Relaxed structures: amorphous Sn38Zn33Hf29 oxide

A learned potential made each cell by melting and quenching, and DFT then relaxed it at 0 K.

A cell of the glass, with its volume free (Hf11O62Sn14Zn12), relaxed in r2SCAN+rVV10:
99
Lattice="10.7166 0 0 0 10.7166 0 0 0 10.7166" pbc="T T T"
O 0.591 7.42 0.29
Zn 10.374 1.599 0.583
O 2.031 9.941 1.012
O 3.828 1.336 1.061
Sn 6.897 6.938 1.206
O 4.547 3.876 1.276
Hf 8.146 10.187 1.382
O 1.393 1.918 1.603
O 1.578 5.103 1.602
Hf 5.583 2.138 1.663
Sn 1.309 8.278 1.903
O 9.386 0.991 2.133
O 3.103 7.462 2.172
Hf 3.494 5.382 2.263
O 9.618 3.713 2.415
O 5.414 6.281 2.386
O 6.615 8.638 2.437
Hf 2.728 0.467 2.547
O 6.978 0.809 2.548
O 4.165 9.859 2.636
Zn 1.052 3.482 2.68
O 8.069 6.278 2.699
O 9.177 9.027 2.655
O 6.723 3.4 2.779
O 0.443 7.015 3.269
Hf 8.392 2.393 3.371
O 3.006 3.849 3.43
Hf 4.656 8.113 3.386
O 1.245 9.636 3.46
O 4.556 1.605 3.581
Zn 10.308 10.646 3.554
Zn 6.562 5.114 3.685
Hf 9.794 5.317 3.657
Sn 7.996 8.215 4.126
Zn 5.891 0.355 4.31
O 0.532 4.243 4.432
O 3.776 6.404 4.387
O 2.004 1.31 4.535
O 9.738 1.438 4.732
O 8.449 4.135 4.75
Sn 3.524 2.709 4.911
O 6.236 7.395 4.89
O 9.22 6.889 4.99
Sn 0.299 8.065 4.976
O 4.474 9.501 5.054
O 7.275 1.721 5.225
O 9.573 9.463 5.165
O 5.786 4.434 5.449
O 7.141 9.814 5.365
Zn 2.79 10.438 5.627
Zn 0.495 1.919 5.939
Zn 1.28 4.787 6.11
O 1.649 9.035 6.134
Sn 4.395 5.698 6.192
Hf 8.693 0.378 6.252
O 3.819 1.307 6.338
O 3.139 4.144 6.291
O 0.876 6.616 6.263
Hf 7.418 3.471 6.36
Sn 5.692 8.722 6.445
O 10.585 0.373 7.084
O 4.166 7.505 7.085
O 0.48 3.402 7.152
O 8.712 2.201 7.415
O 8.27 4.653 7.802
Sn 1.374 7.84 7.763
O 5.489 10.239 7.846
O 6.247 2.366 7.853
O 6.95 7.91 7.871
Sn 4.558 1.406 8.132
O 5.243 5.366 8.192
O 10.171 8.329 8.294
O 8.182 10.559 8.31
Zn 7.156 6.061 8.436
Sn 10.039 3.812 8.681
O 2.262 6.35 8.669
Hf 10.619 10.285 8.917
O 1.755 9.32 9.001
Zn 4.158 6.977 9.111
Sn 7.626 1.687 9.237
O 3.828 3.049 9.204
Sn 6.657 9.316 9.296
O 3.374 0.563 9.374
O 10.222 5.614 9.553
O 0.827 1.144 9.709
O 1.182 3.682 9.893
Zn 9.624 7.442 9.926
O 9.17 2.624 10.067
Sn 5.082 4.379 10.065
O 4.964 8.476 10.109
Zn 3.298 9.568 10.263
Hf 2.396 2.08 10.413
Sn 1.444 5.609 10.382
O 6.668 5.705 10.383
O 6.796 0.2 10.55
O 6.345 2.748 10.502
O 3.621 5.762 10.708
O 7.907 8.248 10.704
O 9.547 10.33 10.66

A cell of the glass, with its volume free (Hf11O63Sn14Zn13), relaxed in r2SCAN+rVV10:
101
Lattice="10.952 0 0 0 10.952 0 0 0 10.952" pbc="T T T"
O 1.744 6.719 0.154
Zn 3.824 2.704 0.253
O 1.902 3.059 0.315
O 7.259 7.666 0.331
O 6.754 4.632 0.435
O 7.478 1.601 0.536
O 10.521 8.697 0.56
O 10.061 0.541 0.829
O 2.209 9.702 0.957
Hf 0.122 6.735 1.338
Sn 7.861 6.062 1.413
O 4.081 7.54 1.526
O 6.242 10.629 1.462
O 5.004 2.903 1.797
Hf 5.919 8.607 1.775
Hf 0.422 10.427 1.823
Hf 8.258 10.861 1.824
Sn 7.028 2.996 1.853
Zn 1.102 3.091 2.067
O 0.324 4.904 2.217
O 8.465 4.319 2.286
O 6.505 6.743 2.68
O 9.431 6.791 2.672
O 0.928 7.962 2.786
Sn 2.975 8.608 2.774
O 7.615 9.192 2.82
O 0.595 1.329 2.929
O 8.164 1.49 3.183
O 2.669 2.631 3.214
O 9.9 10.263 3.209
O 2.072 10.314 3.39
O 4.827 9.073 3.523
Sn 4.384 3.491 3.651
Hf 9.839 4.845 3.787
Zn 8.912 8.378 3.841
O 6.42 3.418 3.866
O 5.58 0.676 4.119
O 4.506 5.311 4.339
Hf 10.058 1.164 4.36
Zn 6.388 5.857 4.357
Hf 2.393 1.01 4.486
O 9.85 3.074 4.538
O 2.793 7.587 4.524
Sn 0.878 7.329 4.774
O 8.322 5.686 4.888
Sn 6.988 1.793 4.997
O 0.392 5.461 5.014
O 10.096 8.266 5.34
Sn 5.14 10.054 5.297
O 3.846 2.508 5.419
O 8.637 0.615 5.742
O 0.763 1.155 5.652
Zn 3.892 6.476 5.775
O 3.318 10.709 5.836
O 6.839 9.24 6.138
O 7.504 3.231 6.367
O 6.221 6.203 6.493
O 4.416 8.304 6.576
O 6.109 0.923 6.68
Sn 7.918 5.15 6.776
O 1.217 7.378 6.803
O 2.883 5.204 6.912
Sn 3.564 3.398 7.149
Zn 0.91 5.392 7.203
Zn 2.693 8.935 7.163
O 0.961 9.875 7.188
Sn 10.49 8.464 7.312
Hf 7.68 10.702 7.387
O 9.786 5.326 7.45
Sn 0.935 0.805 7.748
Hf 6.116 7.891 7.753
O 2.204 2.333 8.008
Zn 6.735 2.479 7.975
O 5.19 3.573 8.25
O 9.244 9.72 8.238
O 7.957 7.393 8.406
O 10.385 1.735 8.552
O 6.34 9.724 8.677
O 7.592 4.606 8.791
O 7.543 1.089 8.979
O 0.753 4.706 9.08
O 10.591 7.614 9.082
O 5.16 6.801 9.219
O 2.797 8.75 9.221
Sn 9.676 4.863 9.414
O 1.534 0.327 9.669
Sn 5.735 4.95 9.683
Zn 0.673 2.652 9.854
Hf 8.822 8.34 10.041
Zn 1.1 8.36 10.101
Zn 9.174 1.496 10.191
O 4.472 1.071 10.289
Sn 3.203 10.444 10.314
Hf 6.299 0.02 10.399
Zn 2.133 4.936 10.431
O 3.996 4.561 10.501
Zn 3.857 7.512 10.534
O 9.794 3.33 10.607
O 4.894 9.383 10.833
O 8.152 10.079 10.78
O 9.435 6.244 10.928

A cell of the glass, with its volume free (Hf11O64Sn15Zn12), relaxed in r2SCAN+rVV10:
102
Lattice="10.7601 0 0 0 10.7601 0 0 0 10.7601" pbc="T T T"
O 4.141 1.438 0.1
O 2.202 4.965 0.158
O 2.927 9.807 0.428
O 8.057 4.171 0.753
O 7.818 8.706 0.834
O 6.446 2.417 0.942
O 5.715 10.287 1.181
O 1.828 2.725 1.316
Sn 0.572 4.369 1.286
O 8.643 0.628 1.415
Hf 6.19 4.405 1.642
O 4.138 6.763 1.641
Sn 4.341 8.83 1.608
Sn 1.222 9.306 1.551
Zn 9.114 7.249 1.718
Sn 5.093 1.305 1.929
O 9.943 3.152 2.221
O 7.381 6.012 2.291
O 4.505 3.283 2.378
O 10.18 5.638 2.431
O 0.838 0.212 2.497
Hf 7.398 9.946 2.507
O 10.505 8.407 2.568
O 2.683 8.745 2.829
O 3.425 0.899 2.963
Sn 10.042 1.318 2.974
O 1.984 4.804 3.034
O 5.707 8.622 3.071
Hf 2.663 2.771 3.271
O 6.417 0.733 3.393
O 6.943 3.639 3.449
Zn 3.364 6.277 3.387
Hf 8.84 4.457 3.58
O 8.122 8.309 3.577
O 5.161 5.491 3.867
Sn 6.567 6.999 3.889
O 8.969 10.62 3.915
Zn 0.736 5.882 4.042
O 0.943 2.141 4.113
Zn 2.379 10.449 4.069
Sn 9.882 8.854 4.507
O 9.104 2.442 4.558
O 8.014 5.974 4.934
Zn 7.464 1.236 4.99
O 3.767 2.776 5.035
Sn 5.523 3.807 4.969
O 10.265 4.65 5.026
O 0.254 7.312 5.146
O 2.925 6.846 5.18
O 0.788 9.815 5.285
O 3.448 9.736 5.528
Sn 0.071 2.817 5.8
O 5.939 7.612 5.799
O 6.73 2.71 6.093
Hf 1.897 8.232 6.198
O 8.828 8.733 6.316
O 6.64 10.646 6.312
O 1.636 4.277 6.473
Zn 4.166 6.405 6.632
Hf 5.048 9.426 6.602
O 1.547 1.656 6.661
O 4.597 4.518 6.66
Sn 7.798 7.035 6.77
O 9.524 0.779 6.9
Zn 0.088 5.51 6.899
Zn 0.555 0.08 7.044
Hf 3.005 3.036 7.076
Zn 8.074 3.527 7.147
O 6.978 5.3 7.266
O 9.958 3.575 7.455
O 3.631 8.145 7.527
O 0.998 7.04 7.622
Hf 8.144 10.391 7.659
O 6.713 8.542 8.031
O 9.276 6.399 8.125
O 1.361 9.487 8.121
O 4.405 10.452 8.321
O 4.611 2.822 8.54
Hf 5.668 4.558 8.609
O 4.261 5.944 8.671
Zn 0.158 2.759 9.033
O 2.071 2.85 8.961
O 9.046 9.156 9.047
O 7.602 3.601 9.113
Hf 0.006 7.891 9.181
Sn 3.08 9.23 9.231
O 7.231 0.708 9.269
Zn 5.317 1.098 9.303
O 9.802 1.485 9.916
Sn 8.743 5.277 9.883
O 6.898 6.182 9.918
O 2.064 7.573 10.026
Sn 6.861 8.18 9.969
O 10.433 4.239 10.235
O 4.841 8.201 10.341
Hf 3.576 6.318 10.481
Sn 8.09 2.184 10.622
Sn 3.183 3.115 10.577
O 9.796 6.839 10.645
O 0.261 9.361 10.633
Zn 9.46 10.419 10.601
O 4.847 4.491 10.711

A cell of the glass, with its volume free (Hf11O63Sn14Zn13), relaxed in r2SCAN+rVV10:
101
Lattice="10.8506 0 0 0 10.8506 0 0 0 10.8506" pbc="T T T"
O 7.666 7.906 0.031
Sn 6.347 9.534 0.143
Sn 3.404 1.084 0.235
Sn 10.649 2.172 0.287
O 1.106 8.364 0.343
O 1.589 5.495 0.428
O 3.435 3.099 0.509
O 7.906 10.726 0.493
O 9.677 6.344 0.59
O 10.61 0.183 0.834
O 5.293 0.317 1.019
O 3.367 7.672 1.013
Hf 7.065 1.748 1.206
Hf 5.05 6.505 1.157
Hf 0.527 6.833 1.678
Hf 2.434 9.318 1.756
O 0.516 3.17 1.896
Hf 2.397 4.174 1.965
O 6.753 5.747 1.969
Hf 8.152 7.182 2.014
O 6.177 8.466 2.006
O 2.566 0.572 2.059
O 9.496 8.697 2.114
Sn 9.142 10.637 2.186
O 8.985 1.844 2.335
O 5.975 2.835 2.274
O 4.081 5.351 2.364
O 7.277 0.152 3.024
O 1.53 5.674 3.015
O 9.849 6.373 3.004
O 1.246 8.34 3.074
Zn 6.69 4.198 3.261
O 3.812 9.319 3.261
Sn 5.654 10.042 3.452
O 3.109 3.217 3.56
Hf 10.008 2.888 3.743
O 8.484 4.206 3.904
O 10.123 10.444 3.949
Hf 2.805 1.257 3.98
Zn 10.31 8.529 4.046
O 7.826 7.36 4.141
O 4.801 0.877 4.349
O 0.925 1.993 4.338
Zn 4.139 4.906 4.322
Zn 2.609 8.81 4.673
Sn 9.243 5.796 4.857
Zn 1.275 6.024 4.887
O 4.719 6.759 5.047
O 5.763 3.94 5.114
O 10.804 4.441 5.144
O 1.946 10.578 5.058
O 9.409 1.819 5.333
O 5.79 9.238 5.343
O 10.517 7.237 5.539
Hf 0.107 0.465 5.563
Sn 6.573 7.324 5.72
Sn 5.052 2.26 5.905
Zn 1.593 3.369 5.945
O 2.74 5.055 5.864
O 3.12 2.063 6.058
O 2.097 7.695 6.112
O 7.898 5.89 6.308
O 10.416 9.69 6.645
Sn 3.659 6.612 6.847
O 6.109 0.83 6.868
Zn 6.779 4.519 7.036
O 0.633 1.915 7.101
Zn 9.585 2.301 7.279
O 5.535 6.195 7.432
Hf 0.506 8.119 7.436
O 7.248 8.524 7.351
Sn 5.631 9.767 7.359
Zn 8.722 9.792 7.718
O 5.441 3.228 7.762
O 4.101 8.598 7.791
O 8.05 3.245 7.893
O 8.725 0.738 8.243
Zn 2.075 1.864 8.381
O 10.75 6.401 8.527
Sn 6.971 1.609 8.622
O 2.633 3.871 8.635
O 2.548 6.599 8.628
O 1.586 9.232 8.676
O 9.842 8.794 9.007
O 3.89 1.519 9.168
O 7.857 5.712 9.186
Zn 6.117 6.562 9.226
O 6.223 10.496 9.156
Sn 1.256 5.1 9.36
Sn 4.453 3.499 9.568
Zn 8.694 4.052 9.627
O 10.683 3.723 9.651
Sn 9.129 7.109 9.712
Hf 3.081 8.284 9.759
O 1.416 1.344 10.189
O 6.189 2.497 10.247
O 5.174 8.023 10.179
Zn 0.347 9.951 10.156
O 4.945 5.326 10.325
O 3.143 10.002 10.747
O 8.673 2.534 10.795

A cell of the glass, with its volume free (Hf11O62Sn14Zn12), relaxed in r2SCAN+rVV10:
99
Lattice="10.7003 0 0 0 10.7003 0 0 0 10.7003" pbc="T T T"
Zn 0.381 2.204 0.093
Hf 3.28 1.756 0.329
O 1.45 0.565 0.426
Zn 3.67 8.683 0.409
O 2.673 6.563 0.545
Zn 6.015 3.18 0.621
O 6.283 5.169 0.68
O 0.071 7.826 0.691
O 5.294 9.863 0.669
O 8.793 5.965 0.999
O 7.42 8.371 1.123
O 10.002 10.392 1.31
O 4.194 3.257 1.391
O 10.08 2.773 1.612
O 2.411 8.987 1.817
O 7.313 2.418 1.877
Zn 9.84 4.6 1.919
Zn 9.319 8.546 1.952
Hf 1.589 7.174 2.109
Hf 7.085 6.288 2.233
O 3.024 0.974 2.282
Sn 8.973 1.279 2.369
Sn 6.184 9.447 2.425
Hf 1.267 10.554 2.489
O 5.555 7.557 2.846
O 2.541 5.199 2.86
O 0.134 6.006 2.973
O 7.884 10.383 3.058
Sn 3.962 3.864 3.248
O 5.732 4.912 3.264
O 8.291 4.86 3.331
O 0.263 8.809 3.318
O 8.477 7.455 3.483
O 10.646 1.021 3.627
Sn 6.937 3.348 3.72
O 5.212 2.269 3.804
O 4.87 9.947 3.866
Sn 3.736 0.873 4.211
O 8.506 2.174 4.224
O 2.425 7.472 4.168
Zn 4.324 7.942 4.348
O 2.696 2.679 4.425
O 2.067 10.379 4.411
Sn 1.682 5.452 4.646
Hf 9.427 6.065 4.587
Zn 8.64 9.301 4.562
O 0.11 4.166 4.845
Sn 1.082 8.723 5.239
O 6.867 8.891 5.171
Sn 10.338 2.183 5.277
O 3.496 5.136 5.419
O 0.434 6.688 5.646
O 6.704 3.506 5.714
O 8.044 6.028 6.008
O 9.878 8.942 5.998
Zn 7.665 1.822 6.074
O 4.163 0.592 6.201
O 9.263 0.726 6.357
Zn 2.697 2.673 6.38
O 4.602 8.15 6.353
Sn 5.684 9.911 6.402
Zn 6.809 7.384 6.529
O 9.246 3.372 6.729
O 0.943 2.099 6.813
O 1.95 9.318 6.968
O 6.615 0.796 7.189
O 4.37 3.12 7.153
Sn 7.537 4.463 7.243
Sn 3.902 5.036 7.363
O 5.887 5.755 7.617
O 7.261 8.896 7.733
Hf 9.11 9.896 7.695
Zn 1.66 0.485 7.838
O 1.951 4.282 7.922
Hf 3.415 8.541 8.124
Hf 10.615 3.898 8.156
O 2.948 6.616 8.174
Hf 5.002 1.58 8.272
O 8.972 5.208 8.478
O 4.981 9.992 8.463
O 6.83 3.105 8.628
O 10.69 0.046 8.709
O 3.068 1.271 8.921
O 9.802 8.425 9.074
Zn 8.12 1.833 9.277
O 9.882 2.594 9.381
O 4.255 4.708 9.441
O 7.948 10.653 9.521
O 7.418 7.146 9.571
O 0.342 5.36 9.719
Sn 5.767 6.01 9.698
O 4.877 7.789 9.713
O 2.282 9.059 9.686
Hf 6.629 9.128 9.803
Sn 2.321 5.156 9.909
Hf 9.413 6.619 9.929
O 5.203 1.768 10.249
Sn 0.42 9.581 10.275
O 2 3.296 10.663

A cell of the glass, with its volume free (Hf10O60Sn14Zn12), relaxed in r2SCAN+rVV10:
96
Lattice="10.7299 0 0 0 10.7299 0 0 0 10.7299" pbc="T T T"
O 7.996 1.215 0.029
Sn 2.527 6.536 0.014
O 3.126 2.552 0.081
Hf 5.003 3.621 0.293
O 3.705 8.08 0.281
Zn 5.574 8.025 0.391
Sn 9.909 0.572 0.508
O 9.016 4.422 0.454
Hf 7.875 6.084 0.662
O 0.781 7.58 0.837
Sn 6.409 0.292 0.964
O 6.215 4.91 1.141
O 9.777 9.411 1.073
O 2.633 0.335 1.157
O 0.9 3.368 1.355
O 5.443 1.926 1.535
Hf 0.173 5.29 1.483
Zn 3.327 9.348 1.726
O 6.804 7.391 1.786
O 5.241 9.593 1.822
O 2.12 5.895 1.905
O 9.345 6.548 2.027
O 3.966 3.742 2.24
O 9.603 1.438 2.283
Sn 3.357 1.834 2.267
Sn 0.19 8.591 2.572
O 7.543 10.277 2.66
Zn 5.8 5.587 2.96
Zn 0.082 2.726 3.125
O 2.099 9.038 3.13
Zn 3.041 4.967 3.248
Sn 6.279 8.606 3.297
O 10.715 4.696 3.445
O 7.712 4.876 3.398
O 3.897 0.416 3.606
O 1.763 1.848 3.566
O 4.791 7.168 3.631
O 10.587 10.2 3.794
Hf 8.805 0.481 3.965
Hf 9.124 6.234 4.1
O 0.076 7.334 4.096
O 6.636 1.54 4.292
Zn 2.996 7.66 4.3
O 7.752 7.685 4.363
Sn 7.166 3.411 4.573
O 5.356 4.403 4.586
Hf 1.855 0.051 4.656
O 9.153 2.43 4.704
O 2.659 5.718 4.946
O 5.802 9.514 5.034
Hf 5.101 0.598 5.223
Zn 0.834 5.04 5.227
O 2.55 8.994 5.646
O 9.424 5.153 5.777
O 8.62 10.292 5.814
O 3.241 0.952 5.963
Zn 7.468 8.669 6.047
O 0.595 0.708 6.082
Hf 4.375 5.25 6.166
O 7.428 3.431 6.522
O 0.824 3.588 6.484
Sn 9.581 3.202 6.638
Zn 2.312 2.373 6.844
O 4.01 3.598 7.111
O 5.764 1.021 7.178
O 6.038 5.6 7.203
Zn 8.001 5.585 7.284
O 8.478 7.461 7.258
Sn 9.976 10.6 7.278
O 3.672 6.848 7.379
Sn 2.41 8.411 7.523
Zn 5.846 2.973 7.653
O 6.252 8.807 7.682
O 0.481 9.061 7.738
O 9.183 1.643 7.853
O 9.11 4.291 8.36
O 3.447 9.861 8.505
Sn 5.45 10.356 8.539
O 1.922 1.908 8.707
Zn 5.05 6.223 8.757
Sn 7.783 8.25 8.936
O 9.157 9.792 9.038
O 1.684 7.52 9.18
O 6.434 3.271 9.546
Sn 8.485 3.001 9.747
O 6.594 6.799 9.815
Hf 2.749 0.554 9.885
Sn 0.014 8.546 9.87
O 4.858 0.712 10.063
O 10.332 2.201 10.147
O 3.966 5.215 10.104
O 9.135 7.259 10.085
Hf 1.327 3.273 10.157
O 1.021 5.205 10.226
O 6.614 9.546 10.184
O 0.827 10.435 10.158
